Relaxed crystal structures

SrSnSe2 (Fd-3m), relaxed in r2SCAN+rVV10:
{"group": "Fd-3m", "origin": 2, "cell": {"a": 12.311}, "sites": [["Sr", "16d", 0.5, 0.5, 0.5], ["Sn", "16c", 0, 0, 0], ["Se", "32e", 0.2482, 0.2482, 0.2482]]}

MgSnSe2 (Pnma), relaxed in r2SCAN+rVV10:
{"group": "Pnma", "cell": {"a": 6.384, "b": 4.194, "c": 16.106}, "sites": [["Mg", "4c", 0.7136, 0.75, 0.1736], ["Sn", "4c", 0.1998, 0.25, 0.06], ["Se", "4c", 0.6148, 0.25, 0.0915], ["Se", "4c", 0.1199, 0.75, 0.1714]]}

SrSnSe2 (C2/m), relaxed in r2SCAN+rVV10:
{"group": "C2/m", "cell": {"a": 14.4, "b": 4.342, "c": 7.53, "beta": 100.07}, "sites": [["Sr", "4i", 0.1247, 0, 0.3725], ["Sn", "4i", 0.3763, 0, 0.124], ["Se", "2a", 0, 0, 0], ["Se", "4i", 0.752, 0, 0.2424], ["Se", "2d", 0, 0.5, 0.5]]}

BaSrSn2Se4 (P2), relaxed in r2SCAN+rVV10:
{"group": "P2", "cell": {"a": 9.363, "b": 6.305, "c": 8.538, "beta": 90.13}, "sites": [["Ba", "2e", 0.2411, 0, 0.4566], ["Sr", "2e", 0.5031, 0.4957, 0.2455], ["Sn", "2e", 0.2597, 0.0039, -0.0223], ["Sn", "2e", 0.9422, 0.5049, 0.2522], ["Se", "2e", -0.0411, 0.9401, 0.2391], ["Se", "2e", 0.253, 0.4529, -0.0061], ["Se", "2e", 0.53, -0.0022, 0.2464], ["Se", "2e", 0.2627, 0.5017, 0.503]]}

BaSnSeS (P21/c), relaxed in r2SCAN+rVV10:
{"group": "P2_1/c", "cell": {"a": 6.182, "b": 12.555, "c": 6.438, "beta": 94.97}, "sites": [["Ba", "4e", 0.075, 0.1197, 0.2593], ["Sn", "4e", 0.5613, 0.1355, 0.7759], ["Se", "4e", 0.1267, 0.123, 0.7617], ["S", "4e", 0.5835, 0.1656, 0.3754]]}

BaSnSeS (P21/c), relaxed in r2SCAN+rVV10:
{"group": "P2_1/c", "cell": {"a": 6.278, "b": 12.134, "c": 6.335, "beta": 98.06}, "sites": [["Ba", "4e", 0.0656, 0.1181, 0.2641], ["Sn", "4e", 0.5375, 0.1247, 0.8205], ["S", "4e", 0.131, 0.1249, 0.7748], ["Se", "4e", 0.581, 0.1542, 0.3991]]}

BaSrSn2Se3S (P21), relaxed in r2SCAN:
{"group": "P2_1", "cell": {"a": 9.493, "b": 8.463, "c": 6.282, "beta": 92.87}, "sites": [["Ba", "2a", 0.7627, 0.495, 0.0159], ["Sr", "2a", 0.497, 0.2091, 0.5154], ["Sn", "2a", 0.7372, 0.9715, 0.0169], ["Sn", "2a", 0.9237, 0.2226, 0.5282], ["Se", "2a", 0.7426, 0.9688, 0.5752], ["Se", "2a", 0.9492, 0.1835, 0.1003], ["Se", "2a", 0.5318, 0.1922, 0.0179], ["S", "2a", 0.7263, 0.4435, 0.5116]]}

Sn2SiSe4 (Pnma), relaxed in r2SCAN:
{"group": "Pnma", "cell": {"a": 13.614, "b": 9.572, "c": 6.448}, "sites": [["Sn", "4a", 0, 0, 0], ["Sn", "4c", 0.2362, 0.25, 0.5221], ["Si", "4c", 0.4093, 0.25, 0.107], ["Se", "4c", 0.4303, 0.25, 0.7598], ["Se", "4c", 0.562, 0.25, 0.2562], ["Se", "8d", 0.322, 0.064, 0.2338]]}

Sn2SiSe4 (P212121), relaxed in r2SCAN+rVV10:
{"group": "P2_12_12_1", "cell": {"a": 12.954, "b": 9.713, "c": 6.277}, "sites": [["Sn", "4a", 0.0438, 1.0247, 0.2894], ["Sn", "4a", 0.2283, 0.273, 0.7939], ["Si", "4a", 0.4032, 0.2204, 0.3653], ["Se", "4a", 0.4304, 0.237, 0.0099], ["Se", "4a", 0.5567, 0.1566, 0.5116], ["Se", "4a", 0.2846, 0.0687, 0.4913], ["Se", "4a", 0.3424, 0.4272, 0.4999]]}
